Relaxed structures from a DFT study of Cl on O's site in amorphous In-Ga oxide (In:Ga = 3:1)

They can include metastable forms and reference structures, such as a clean host or a free molecule. Learned potentials proposed many of the starting structures, and made any amorphous part.

A periodic cell (ClGa18In54O107, charge +1), relaxed in r2SCAN:
180
Lattice="13.2113 0 0 0 13.2113 0 0 0 13.2113" pbc="T T T"
In 5.08 2.671 0.084
In 6.293 7.551 0.193
O 1.813 12.161 0.179
O 12.429 11.539 0.259
O 11.582 1.116 0.445
In 5.612 10.73 0.459
O 0.908 1.564 0.563
O 12.192 8.77 0.575
In 8.624 9.912 0.634
O 3.049 3.595 0.658
O 9.557 3.605 0.677
In 7.727 0.383 0.767
O 7.688 6.021 0.949
O 12.275 5.467 1.13
O 1.633 6.983 1.117
In 2.595 0.541 1.252
In 0.817 10.632 1.292
O 5.92 3.992 1.383
In 3.325 8.26 1.365
O 7.333 11.565 1.446
In 10.864 12.391 1.353
O 4.949 6.888 1.673
O 7.6 8.433 1.828
Ga 12.806 1.735 1.872
O 4.94 9.509 1.895
O 10.233 7.107 1.957
Cl 4.521 12.349 2.016
O 6.661 1.557 2.129
O 9.238 0.133 2.245
Ga 0.38 6.21 2.2
In 10.759 4.62 2.287
O 9.861 10.551 2.277
Ga 2.617 3.483 2.405
Ga 5.139 5.284 2.449
Ga 8.496 6.719 2.483
In 11.264 8.962 2.576
O 2.312 9.941 2.651
O 12.181 0.178 2.838
O 3.621 1.813 2.787
O 11.635 2.794 2.837
In 7.391 3.371 2.944
O 1.083 2.567 3.07
O 12.838 10.365 3.069
O 3.513 4.858 3.174
O 8.909 4.856 3.183
O 12.854 7.619 3.185
Ga 8.546 11.81 3.318
O 1.759 12.8 3.264
In 6.276 8.994 3.383
In 5.475 0.754 3.657
O 0.9 5.191 3.656
O 6.306 4.959 3.842
In 10.616 1.104 4.082
In 1.114 8.896 4.099
In 3.181 11.333 4.078
O 8.242 7.317 4.23
O 2.929 7.815 4.198
In 13.147 12.069 4.198
O 8.851 2.336 4.28
In 2.323 1.306 4.41
O 11.358 5.064 4.418
O 7.123 12.733 4.38
O 7.898 10.128 4.456
O 9.907 12.302 4.499
In 13.014 3.598 4.61
O 10.778 8.707 4.656
O 4.936 10.404 4.711
In 2.562 5.82 4.824
O 5.695 7.66 4.82
O 6.045 2.283 4.928
In 11.918 6.974 5.047
O 3.908 0.026 5.093
Ga 9.018 8.727 5.112
O 1.404 10.806 5.279
In 9.75 3.975 5.399
In 6.923 6.146 5.466
O 11.428 2.522 5.593
O 3.073 3.801 5.604
O 0.582 7.602 5.707
O 12.153 12.981 5.718
In 7.744 1.24 5.796
O 1.074 2.013 5.834
In 4.219 8.602 5.802
Ga 4.836 3.275 5.889
In 6.685 11.18 5.938
O 8.754 5.545 6.482
In 10.305 12.041 6.489
O 0.548 4.512 6.576
O 5.848 4.604 6.594
O 3.282 6.657 6.713
O 9.435 0.63 6.857
O 8.529 2.924 7.003
O 11.373 6.387 6.999
O 8.947 8.406 6.95
O 6.356 13.119 6.966
In 12.716 1.245 7.08
Ga 1.957 3.303 7.153
O 5.738 9.739 7.219
In 4.309 0.149 7.339
O 4.191 2.182 7.292
O 3.029 9.305 7.349
In 1.37 10.936 7.383
In 1.597 7.808 7.48
O 8.36 11.245 7.451
O 6.418 6.822 7.638
Ga 9.719 6.852 7.711
Ga 12.682 5.36 7.777
O 11.309 10.895 7.81
O 3.221 11.755 7.787
In 4.624 5.7 8.012
In 7.659 4.489 8.104
O 0.47 12.711 8.21
Ga 9.612 1.866 8.309
Ga 6.573 8.476 8.31
O 0.367 9.346 8.287
O 1.043 2.163 8.443
O 2.973 4.266 8.54
O 11.432 1.826 8.59
In 9.632 9.837 8.563
Ga 4.175 10.305 8.653
O 0.6 6.503 8.769
In 7.279 12.642 8.825
O 11.885 4.522 9.145
O 5.896 4.287 9.2
O 8.895 5.952 9.172
O 10.514 7.951 9.23
In 4.393 2.716 9.366
O 5.389 11.655 9.361
Ga 1.567 0.457 9.529
O 8.833 0.657 9.543
O 3.41 0.783 9.597
O 8.812 3.239 9.572
O 5.25 8.836 9.635
O 7.877 9.01 9.553
In 12.424 11.44 9.617
O 6.039 1.297 9.748
In 12.571 8.083 9.748
In 12.78 2.809 10.037
O 4.134 6.341 10.035
In 2.076 5.53 10.118
O 3.037 9.773 10.111
In 10.216 4.601 10.33
O 10.379 10.704 10.334
O 1.187 12.132 10.639
In 6.423 10.272 10.714
In 8.765 7.478 10.799
Ga 3.764 8.121 10.814
O 7.595 11.968 10.844
In 7.649 2.004 10.93
O 11.713 12.973 10.912
O 0.875 1.457 11.019
O 1.994 7.393 11.014
O 12.915 9.754 10.979
In 4.88 0.09 11.117
O 1.042 4.104 11.078
In 5.67 5.157 11.077
In 9.645 12.573 11.088
O 11.2 3.117 11.444
O 4.264 3.549 11.377
O 6.887 6.746 11.531
O 12.353 6.965 11.552
In 2.465 10.91 11.717
O 7.144 3.819 11.995
O 9.604 5.755 11.976
O 4.614 11.417 12.016
In 2.137 2.773 12.2
In 11.28 10.059 12.227
In 0.037 13.21 12.335
O 9.031 1.135 12.381
O 9.693 8.538 12.442
O 6.309 1.052 12.512
In 0.731 7.844 12.593
O 4.403 8.243 12.555
O 6.942 9.517 12.588
O 3.606 1.172 12.667
Ga 10.431 2.293 12.861
O 9.765 11.484 12.94
Ga 8.335 4.763 13.037
In 11.029 6.918 13.185
O 1.939 9.457 13.162

A periodic cell (ClGa18In54O107, charge +1), relaxed in HSE06:
180
Lattice="13.2113 0 0 0 13.2113 0 0 0 13.2113" pbc="T T T"
In 5.056 2.705 0.039
In 6.292 7.556 0.183
O 1.82 12.139 0.208
O 12.434 11.541 0.27
O 11.583 1.113 0.443
In 5.616 10.743 0.456
O 0.913 1.539 0.574
O 3.025 3.596 0.641
O 9.58 3.621 0.642
O 12.186 8.785 0.573
In 8.616 9.921 0.631
In 7.717 0.403 0.784
O 7.681 6.029 0.927
O 1.632 6.991 1.133
In 2.609 0.524 1.237
O 12.265 5.497 1.153
In 3.332 8.264 1.326
In 0.811 10.616 1.295
In 10.864 12.389 1.341
O 5.899 3.965 1.385
O 7.327 11.589 1.398
O 4.939 6.88 1.652
O 7.58 8.447 1.818
Ga 12.808 1.722 1.871
O 10.217 7.148 1.929
O 4.936 9.513 1.88
Cl 4.529 12.349 2.043
O 9.248 0.126 2.247
O 6.704 1.556 2.187
Ga 0.379 6.222 2.223
In 10.76 4.611 2.275
O 9.85 10.563 2.282
Ga 2.628 3.458 2.391
Ga 5.13 5.277 2.431
Ga 8.494 6.727 2.46
In 11.263 8.97 2.572
O 2.301 9.916 2.655
O 12.173 0.182 2.848
O 3.604 1.793 2.778
O 11.633 2.795 2.81
In 7.391 3.39 2.94
O 1.079 2.585 3.073
O 8.907 4.865 3.125
O 12.836 10.371 3.071
O 3.508 4.839 3.166
O 12.85 7.631 3.193
Ga 8.579 11.812 3.345
O 1.75 12.788 3.275
In 6.262 8.998 3.377
In 5.489 0.749 3.67
O 0.888 5.224 3.7
O 6.3 4.959 3.826
In 10.59 1.133 4.022
In 1.107 8.895 4.113
In 3.171 11.316 4.068
O 8.218 7.313 4.209
In 13.14 12.065 4.2
O 8.847 2.364 4.291
O 2.904 7.811 4.263
In 2.306 1.291 4.391
O 11.346 5.054 4.416
O 7.14 12.726 4.394
O 7.899 10.125 4.455
O 9.927 12.343 4.52
In 13.015 3.605 4.614
O 10.756 8.677 4.629
O 4.926 10.405 4.711
In 2.595 5.804 4.822
O 5.69 7.672 4.817
O 6.036 2.253 4.965
In 11.908 6.969 5.043
O 3.9 0.03 5.076
Ga 9.006 8.707 5.099
O 1.417 10.808 5.282
In 9.768 3.964 5.423
In 6.908 6.144 5.451
O 11.436 2.492 5.551
O 3.086 3.808 5.631
O 0.515 7.675 5.733
In 7.754 1.24 5.799
O 1.089 2.011 5.828
In 4.223 8.609 5.812
O 12.212 12.921 5.776
Ga 4.838 3.259 5.919
In 6.705 11.168 5.947
O 8.736 5.535 6.464
In 10.323 12.066 6.503
O 0.527 4.492 6.596
O 5.844 4.608 6.584
O 3.265 6.649 6.726
O 9.402 0.616 6.889
O 8.963 8.399 6.936
O 8.552 2.925 7.007
O 11.357 6.349 6.984
O 6.358 13.101 6.971
In 12.741 1.233 7.078
Ga 1.948 3.308 7.159
O 5.749 9.739 7.212
In 4.313 0.134 7.278
O 4.205 2.156 7.313
O 3.044 9.307 7.361
In 1.382 10.945 7.383
In 1.592 7.825 7.461
O 8.361 11.243 7.458
O 6.397 6.828 7.622
Ga 9.72 6.851 7.704
Ga 12.681 5.371 7.791
O 11.289 10.905 7.825
O 3.227 11.771 7.806
In 4.621 5.695 8.001
In 7.667 4.484 8.09
Ga 9.613 1.857 8.324
Ga 6.559 8.472 8.307
O 0.392 9.362 8.292
O 0.484 12.695 8.251
O 1.042 2.152 8.44
O 2.981 4.255 8.543
O 11.44 1.836 8.561
In 9.627 9.835 8.56
Ga 4.174 10.311 8.673
O 0.605 6.524 8.764
In 7.279 12.639 8.83
O 5.904 4.283 9.176
O 11.895 4.534 9.166
O 8.902 5.946 9.158
O 10.523 7.952 9.214
In 4.4 2.705 9.372
O 5.403 11.637 9.379
O 7.878 8.989 9.541
Ga 1.574 0.451 9.558
O 8.825 0.656 9.561
O 8.811 3.235 9.57
O 5.254 8.842 9.638
In 12.407 11.446 9.616
O 3.404 0.803 9.653
In 12.571 8.104 9.74
O 6.042 1.295 9.777
In 12.781 2.811 10.023
O 4.143 6.339 10.02
In 2.088 5.529 10.106
O 3.052 9.773 10.138
In 10.212 4.589 10.322
O 10.354 10.701 10.332
In 6.446 10.263 10.705
O 1.197 12.143 10.686
In 8.772 7.474 10.79
Ga 3.768 8.114 10.813
O 7.6 11.958 10.835
In 7.652 2.005 10.941
O 12.883 9.778 10.949
O 11.701 12.946 10.926
O 0.842 1.459 11.027
In 5.698 5.162 11.04
O 2.014 7.364 11.037
In 4.881 0.1 11.131
O 1.07 4.09 11.052
In 9.635 12.558 11.094
O 11.192 3.099 11.42
O 4.293 3.57 11.367
O 6.895 6.747 11.527
O 12.361 7.007 11.56
In 2.476 10.913 11.732
O 7.17 3.837 11.972
O 9.624 5.767 11.955
O 4.599 11.451 12.045
In 2.109 2.759 12.205
In 11.277 10.059 12.218
In 0.035 13.19 12.334
O 9.022 1.128 12.394
O 9.687 8.546 12.431
O 6.301 1.081 12.535
In 0.745 7.822 12.602
O 4.407 8.238 12.552
O 6.931 9.525 12.584
O 3.597 1.191 12.669
Ga 10.434 2.285 12.846
O 9.78 11.467 12.942
Ga 8.352 4.781 13.019
In 11.029 6.944 13.181
O 1.924 9.451 13.154

A periodic cell (ClGa18In54O107, charge -1), relaxed in r2SCAN:
180
Lattice="13.2113 0 0 0 13.2113 0 0 0 13.2113" pbc="T T T"
In 4.951 2.785 0.07
In 6.264 7.677 0.246
O 1.827 12.211 0.219
O 12.429 11.503 0.271
O 11.523 1.072 0.458
O 12.236 8.692 0.535
In 5.975 11.143 0.488
O 0.846 1.56 0.58
In 7.567 0.325 0.68
O 9.572 3.624 0.66
O 2.893 3.66 0.752
In 8.692 9.772 0.785
O 7.667 5.966 0.992
O 1.684 7.03 1.048
O 12.346 5.405 1.053
In 3.387 8.376 1.223
In 2.584 0.608 1.287
In 0.878 10.67 1.311
O 5.877 3.978 1.406
In 10.812 12.32 1.368
O 4.854 6.864 1.572
O 5.128 9.526 1.551
Ga 12.751 1.677 1.892
O 10.277 6.953 1.95
O 7.663 8.281 1.924
O 6.636 1.531 2.147
Ga 0.466 6.16 2.083
Cl 4.41 12.272 2.121
O 9.15 0.053 2.223
In 10.797 4.639 2.245
O 10.088 10.419 2.235
O 7.371 10.973 2.199
Ga 5.166 5.34 2.44
Ga 2.48 3.61 2.526
Ga 8.495 6.632 2.543
In 11.37 8.834 2.559
O 2.402 9.914 2.631
O 3.556 1.828 2.815
O 11.573 2.765 2.804
O 12.129 0.121 2.855
In 7.354 3.359 2.941
O 1.006 2.443 3.12
O 12.937 10.263 3.069
O 8.979 4.746 3.236
O 12.943 7.492 3.174
O 3.675 4.765 3.326
In 6.349 9.305 3.271
O 1.695 12.739 3.331
O 1.092 4.992 3.403
Ga 8.485 11.829 3.433
In 5.428 0.758 3.663
O 6.457 5.126 3.744
In 10.511 1.098 3.987
In 1.202 8.821 4.054
O 3.029 7.796 4.194
In 3.141 11.332 4.183
In 13.085 11.983 4.212
O 8.781 2.293 4.283
O 8.528 7.191 4.329
In 2.291 1.254 4.434
O 11.45 5.025 4.412
O 9.938 12.286 4.499
O 7.096 12.775 4.477
In 12.998 3.514 4.603
O 5.909 7.852 4.728
O 10.904 8.703 4.682
O 8.024 10.136 4.664
O 4.957 10.451 4.695
In 2.566 5.823 4.816
O 5.998 2.333 4.897
O 3.89 0.036 5.144
In 11.953 6.937 5.06
Ga 9.12 8.71 5.15
In 9.723 3.966 5.331
O 1.376 10.697 5.301
O 11.385 2.439 5.543
In 6.974 6.234 5.452
O 3.009 3.795 5.64
O 0.735 7.339 5.613
In 7.685 1.252 5.826
In 4.332 8.587 5.758
O 12.206 12.829 5.821
O 1.058 1.959 5.875
Ga 4.787 3.293 5.887
In 6.706 11.185 5.999
O 5.838 4.639 6.533
O 8.78 5.515 6.518
In 10.286 12.024 6.511
O 0.492 4.441 6.55
O 3.362 6.642 6.67
O 9.396 0.604 6.869
O 8.498 2.907 6.984
O 11.399 6.419 7.02
O 9.006 8.399 6.993
O 6.333 13.133 7.005
In 12.692 1.194 7.082
Ga 1.926 3.271 7.169
O 5.738 9.748 7.228
O 4.185 2.203 7.314
O 3.071 9.271 7.3
In 4.3 0.163 7.434
In 1.661 7.749 7.427
In 1.323 10.901 7.408
O 8.362 11.251 7.516
O 6.412 6.869 7.597
Ga 9.733 6.841 7.745
O 3.178 11.746 7.729
Ga 12.675 5.33 7.764
O 11.296 10.886 7.861
In 4.643 5.695 7.994
In 7.655 4.485 8.083
O 0.36 9.225 8.166
Ga 9.586 1.843 8.303
Ga 6.57 8.498 8.336
O 0.449 12.685 8.274
O 1.01 2.149 8.469
O 2.946 4.262 8.539
O 11.41 1.798 8.579
In 9.619 9.827 8.608
Ga 4.16 10.316 8.608
O 0.63 6.449 8.716
In 7.265 12.645 8.845
O 11.844 4.506 9.123
O 5.891 4.329 9.201
O 8.863 5.964 9.192
O 10.514 7.941 9.273
O 5.35 11.671 9.321
In 4.367 2.76 9.396
O 8.811 3.244 9.53
Ga 1.536 0.464 9.574
O 8.809 0.668 9.571
O 3.381 0.797 9.606
O 5.228 8.862 9.63
O 7.852 9.028 9.588
O 6.006 1.334 9.685
In 12.6 8.059 9.706
In 12.347 11.493 9.664
In 12.735 2.801 10.032
O 4.107 6.371 9.972
In 2.074 5.519 10.116
O 2.999 9.825 10.065
In 10.186 4.604 10.33
O 10.308 10.731 10.38
Ga 3.713 8.149 10.735
O 1.16 12.153 10.706
In 8.754 7.502 10.833
In 6.34 10.284 10.787
In 7.607 2.073 10.902
O 1.936 7.435 10.906
O 12.849 9.764 10.913
O 7.502 12.006 10.862
O 0.82 1.472 11.047
O 11.645 12.991 10.973
In 4.887 0.142 11.125
O 0.986 4.127 11.074
In 5.663 5.26 11.081
In 9.558 12.574 11.161
O 11.165 3.105 11.441
O 4.196 3.685 11.385
O 12.389 6.939 11.503
O 6.879 6.835 11.578
In 2.538 10.98 11.722
O 7.176 3.933 11.909
O 9.613 5.765 11.97
O 4.634 11.464 12.012
In 11.258 10.046 12.244
In 2.01 2.821 12.277
O 8.961 1.167 12.376
O 6.208 1.299 12.407
O 4.367 8.163 12.44
In 0.005 13.201 12.369
In 0.743 7.877 12.547
O 9.73 8.499 12.481
O 7.028 9.578 12.642
O 3.524 1.257 12.682
Ga 10.392 2.27 12.862
Ga 8.337 4.786 13.039
O 9.69 11.429 12.984
In 11.076 6.868 13.146
O 1.931 9.513 13.107

A periodic cell (ClGa18In54O107, charge -1), relaxed in HSE06:
180
Lattice="13.2113 0 0 0 13.2113 0 0 0 13.2113" pbc="T T T"
In 4.902 2.831 0.033
In 6.275 7.68 0.238
O 1.833 12.202 0.249
O 12.436 11.499 0.283
O 11.515 1.059 0.452
O 12.254 8.691 0.526
In 6.01 11.182 0.508
O 0.835 1.535 0.596
O 9.602 3.639 0.628
In 7.518 0.336 0.67
O 2.838 3.674 0.748
In 8.696 9.774 0.785
O 7.674 5.944 0.985
O 12.358 5.427 1.064
O 1.702 7.048 1.069
In 3.412 8.396 1.217
In 2.592 0.606 1.276
In 0.882 10.662 1.316
O 5.844 3.973 1.388
In 10.802 12.305 1.362
O 4.879 6.892 1.593
O 5.131 9.567 1.562
Ga 12.733 1.658 1.894
O 10.286 6.95 1.925
O 7.66 8.271 1.894
Ga 0.481 6.17 2.095
O 9.153 0.048 2.222
O 6.66 1.546 2.183
In 10.807 4.638 2.227
O 10.126 10.392 2.194
O 7.402 10.929 2.241
Cl 4.401 12.286 2.15
Ga 5.158 5.34 2.427
Ga 2.463 3.611 2.529
Ga 8.509 6.635 2.517
In 11.392 8.824 2.549
O 2.397 9.903 2.64
O 3.523 1.827 2.81
O 11.553 2.761 2.774
O 12.11 0.114 2.861
In 7.36 3.379 2.912
O 0.983 2.456 3.133
O 12.949 10.264 3.079
O 8.99 4.741 3.211
O 12.955 7.498 3.182
O 3.663 4.773 3.312
In 6.357 9.293 3.266
O 1.095 5.003 3.421
Ga 8.458 11.86 3.446
O 1.678 12.73 3.355
In 5.423 0.773 3.663
O 6.444 5.101 3.735
In 10.472 1.11 3.932
In 1.201 8.826 4.068
O 3.012 7.801 4.244
In 3.134 11.326 4.177
In 13.076 11.981 4.216
O 8.761 2.304 4.282
O 8.491 7.196 4.301
In 2.267 1.244 4.42
O 11.45 5.016 4.407
O 9.917 12.31 4.51
O 7.077 12.78 4.491
In 12.986 3.509 4.614
O 5.893 7.855 4.726
O 10.887 8.658 4.652
O 8.019 10.127 4.696
O 4.941 10.453 4.71
In 2.588 5.821 4.816
O 5.971 2.3 4.941
O 3.868 0.045 5.138
In 11.956 6.925 5.059
Ga 9.112 8.693 5.141
In 9.72 3.957 5.314
O 1.388 10.696 5.312
In 6.957 6.23 5.429
O 11.373 2.418 5.5
O 0.706 7.369 5.627
O 3.01 3.804 5.656
In 7.677 1.254 5.825
In 4.334 8.602 5.768
O 1.062 1.951 5.877
Ga 4.778 3.286 5.913
O 12.227 12.788 5.852
In 6.708 11.172 6.012
O 5.825 4.648 6.52
O 8.767 5.507 6.489
In 10.275 12.038 6.511
O 0.473 4.42 6.571
O 3.344 6.637 6.683
O 9.355 0.589 6.887
O 8.507 2.906 6.97
O 11.394 6.389 7.01
O 9.034 8.391 6.982
O 6.323 13.116 7.012
In 12.71 1.171 7.079
Ga 1.921 3.27 7.178
O 5.737 9.744 7.237
O 4.173 2.192 7.332
O 3.082 9.269 7.319
In 4.293 0.16 7.386
In 1.658 7.761 7.418
In 1.343 10.904 7.413
O 8.352 11.248 7.525
O 6.4 6.878 7.585
Ga 9.739 6.837 7.736
Ga 12.681 5.339 7.782
O 3.184 11.759 7.761
O 11.263 10.897 7.859
In 4.646 5.699 7.984
In 7.667 4.48 8.059
O 0.378 9.239 8.172
Ga 9.581 1.833 8.301
Ga 6.558 8.494 8.348
O 0.456 12.662 8.307
O 11.413 1.802 8.543
O 1.009 2.129 8.469
O 2.953 4.256 8.545
In 9.609 9.824 8.605
Ga 4.165 10.319 8.633
O 0.64 6.467 8.72
In 7.262 12.642 8.847
O 11.855 4.513 9.142
O 5.906 4.328 9.167
O 8.877 5.953 9.174
O 10.524 7.94 9.264
O 5.367 11.651 9.337
In 4.375 2.759 9.403
O 8.812 3.235 9.508
Ga 1.543 0.46 9.605
O 8.803 0.666 9.577
O 3.381 0.818 9.648
O 7.859 9.007 9.583
In 12.317 11.495 9.649
O 6.008 1.335 9.696
In 12.599 8.079 9.704
O 5.244 8.867 9.655
In 12.73 2.795 10.014
O 4.132 6.37 9.96
In 2.097 5.515 10.115
O 3.021 9.817 10.098
In 10.177 4.582 10.315
O 10.289 10.727 10.372
Ga 3.734 8.139 10.749
O 1.188 12.166 10.748
In 8.776 7.502 10.823
In 6.348 10.294 10.8
O 7.513 11.998 10.845
In 7.608 2.074 10.899
O 1.976 7.401 10.942
O 12.821 9.793 10.882
O 1.011 4.109 11.047
In 5.715 5.263 11.038
O 11.636 12.961 10.98
In 4.889 0.164 11.139
O 0.777 1.47 11.056
In 9.547 12.561 11.164
O 11.15 3.079 11.414
O 4.244 3.727 11.366
O 12.42 6.978 11.507
O 6.907 6.832 11.583
In 2.561 10.987 11.739
O 7.243 3.961 11.856
O 9.652 5.777 11.943
O 4.632 11.503 12.025
In 11.262 10.048 12.238
In 1.939 2.808 12.307
O 8.942 1.163 12.378
O 6.179 1.364 12.399
In -0.001 13.174 12.368
O 4.386 8.158 12.455
O 9.742 8.5 12.471
In 0.776 7.864 12.563
O 3.494 1.297 12.685
O 7.022 9.593 12.652
Ga 10.387 2.254 12.849
Ga 8.373 4.804 13.012
O 9.708 11.413 12.974
In 11.098 6.884 13.133
O 1.935 9.517 13.107
